Relaxed surfaces of Ag3Si3Ge2P6 (I-43m)

Miller indices refer to the conventional cell with roughly a = 10.2 Å. A slab's termination, or an adsorbate's site, needn't be the most stable one. Unless it was free, the lattice is the bulk crystal's, which may come from another functional.

A (110) slab (24 Ag, 16 Ge, 48 P and 24 Si atoms), relaxed in r2SCAN:
112
Lattice="8.8479 0 0 -2.9493 16.6837 0 0 0 28.8485" pbc="T T F"
P 0.578 8.122 7.007
P 3.831 10.513 7.081
Ge 7.367 7.265 7.621
Ge 5.364 12.207 7.637
Ag 1.38 10.417 7.664
Ag 5.086 5.983 7.792
P 3.794 0.923 8.744
Si 4.377 15.919 8.674
P 0.89 5.06 8.768
P 3.796 13.661 8.809
Si 1.316 7.24 8.896
P 6.582 9.212 8.884
Si 4.324 9.449 8.928
Ag -1.142 11.457 8.889
P -2.204 15.613 8.927
Ag 7.311 4.856 9.004
Ag 1.379 12.999 9.036
Ag 4.885 3.141 9.072
P 3.556 7.339 9.098
Si 1.706 0.828 9.35
Ge 7.146 2.415 10.293
Ge 1.183 10.702 10.355
Si 4.44 0.086 10.716
P 6.703 0.083 10.746
Si 4.329 12.606 10.749
P 0.649 2.139 10.789
Si 1.429 4.254 10.754
P 3.675 4.365 10.842
P 0.713 8.382 10.814
P 3.553 10.469 10.828
P 6.587 12.636 10.798
P 0.633 14.663 10.777
P 6.446 6.329 10.881
Si 7.313 8.398 10.85
Ge -1.742 15.013 11.279
Ge 4.069 6.699 11.41
P 6.65 3.108 12.572
Si 4.388 3.17 12.621
Si 7.332 5.253 12.643
Si -1.55 11.545 12.631
P 0.704 11.491 12.59
Si 1.428 13.644 12.611
P 3.689 1.036 12.652
P 0.736 5.22 12.689
P 6.582 9.415 12.713
P 3.674 13.61 12.673
Ag 1.159 0.924 12.999
Ag 1.721 7.56 12.99
Ag 4.051 9.262 12.995
Ag 4.709 15.93 12.956
Ge 5.098 0.059 14.424
Ag 7.654 1.693 14.424
Ge 1.219 3.558 14.424
P 3.577 4.243 14.424
P 6.589 6.393 14.424
Ag 4.063 6.765 14.424
Ge -0.824 8.401 14.424
Ag 1.701 10.036 14.424
Ge 4.127 11.934 14.424
P 6.484 12.632 14.424
P 0.69 14.756 14.424
Ag -1.829 15.126 14.424
Ag 1.159 0.924 15.849
Ag 1.721 7.56 15.859
Ag 4.051 9.262 15.854
Ag 4.709 15.93 15.893
P 6.582 9.415 16.135
P 3.689 1.036 16.197
Si 4.388 3.17 16.228
P 0.736 5.22 16.159
Si 7.332 5.253 16.205
Si -1.55 11.545 16.217
Si 1.428 13.644 16.237
P 3.674 13.61 16.176
P 6.65 3.108 16.277
P 0.704 11.491 16.258
Ge 4.069 6.699 17.439
Ge -1.742 15.013 17.569
P 3.675 4.365 18.007
P 6.446 6.329 17.967
P 0.713 8.382 18.035
Si 7.313 8.398 17.998
P 3.553 10.469 18.021
Si 4.44 0.086 18.133
P 6.703 0.083 18.103
P 0.649 2.139 18.06
Si 1.429 4.254 18.095
Si 4.329 12.606 18.099
P 6.587 12.636 18.051
P 0.633 14.663 18.071
Ge 1.183 10.702 18.493
Ge 7.146 2.415 18.555
Si 1.706 0.828 19.499
Ag 4.885 3.141 19.777
Ag 7.311 4.856 19.845
P 3.556 7.339 19.751
Ag 1.379 12.999 19.812
Si 4.324 9.449 19.921
P -2.204 15.613 19.921
Si 1.316 7.24 19.952
P 6.582 9.212 19.964
Ag -1.142 11.457 19.959
P 3.796 13.661 20.04
P 3.794 0.923 20.105
P 0.89 5.06 20.08
Si 4.377 15.919 20.175
Ag 5.086 5.983 21.057
Ge 7.367 7.265 21.227
Ag 1.38 10.417 21.185
Ge 5.364 12.207 21.212
P 0.578 8.122 21.841
P 3.831 10.513 21.768
